Relaxed surfaces of PtBi (P63/mmc)

Miller indices refer to the conventional cell with roughly a = 4.4 Å, c = 5.5 Å. A slab's termination, or an adsorbate's site, needn't be the most stable one. Unless it was free, the lattice is the bulk crystal's, which may come from another functional.

A (11-20) slab (8 Bi and 8 Pt atoms), relaxed in RPBE:
16
Lattice="5.6109 0 0 0 7.729 0 0 0 21.1535" pbc="T T F"
Bi 4.208 2.415 7.192
Bi 1.403 5.314 7.192
Pt 0 0 7.594
Pt 2.805 0 7.594
Pt 0 3.865 9.273
Pt 2.805 3.865 9.273
Bi 1.403 1.336 9.592
Bi 4.208 6.393 9.592
Bi 4.208 2.529 11.562
Bi 1.403 5.2 11.562
Pt 0 0 11.881
Pt 2.805 0 11.881
Pt 0 3.865 13.56
Pt 2.805 3.865 13.56
Bi 1.403 1.45 13.962
Bi 4.208 6.279 13.962

A (11-20) slab with CO added as an adsorbate (8 Bi, 1 C, 1 O and 8 Pt atoms), relaxed in RPBE with the first 8 atoms held:
18
Lattice="5.6109 0 0 0 7.729 0 0 0 21.1535" pbc="T T F"
Bi 4.208 2.415 5.942
Bi 1.403 5.314 5.942
Pt 0 0 6.344
Pt 2.805 0 6.344
Pt 0 3.865 8.023
Pt 2.805 3.865 8.023
Bi 1.403 1.336 8.342
Bi 4.208 6.393 8.342
Bi 4.208 2.585 10.312
Bi 1.403 5.186 10.377
Pt 2.807 0.036 10.576
Pt 5.609 0.036 10.576
Pt 0.036 3.73 12.602
Pt 2.769 3.73 12.602
Bi 4.208 6.353 12.654
Bi 1.403 1.17 12.813
C 4.208 3.229 13.944
O 4.208 2.875 15.075

A (11-20) slab with CO added as an adsorbate (8 Bi, 1 C, 1 O and 8 Pt atoms), relaxed in RPBE with the first 8 atoms held:
18
Lattice="5.6109 0 0 0 7.729 0 0 0 21.1535" pbc="T T F"
Bi 4.208 2.415 5.942
Bi 1.403 5.314 5.942
Pt 0 0 6.344
Pt 2.805 0 6.344
Pt 0 3.865 8.023
Pt 2.805 3.865 8.023
Bi 1.403 1.336 8.342
Bi 4.208 6.393 8.342
Bi 4.285 2.604 10.376
Bi 1.32 5.133 10.379
Pt 2.812 0.002 10.51
Pt 0.003 0.008 10.59
Pt 2.807 3.871 12.349
Bi 1.49 1.337 12.666
Pt 0.01 3.87 12.735
Bi 4.134 6.394 12.668
C 5.586 3.831 14.621
O 5.561 3.807 15.781
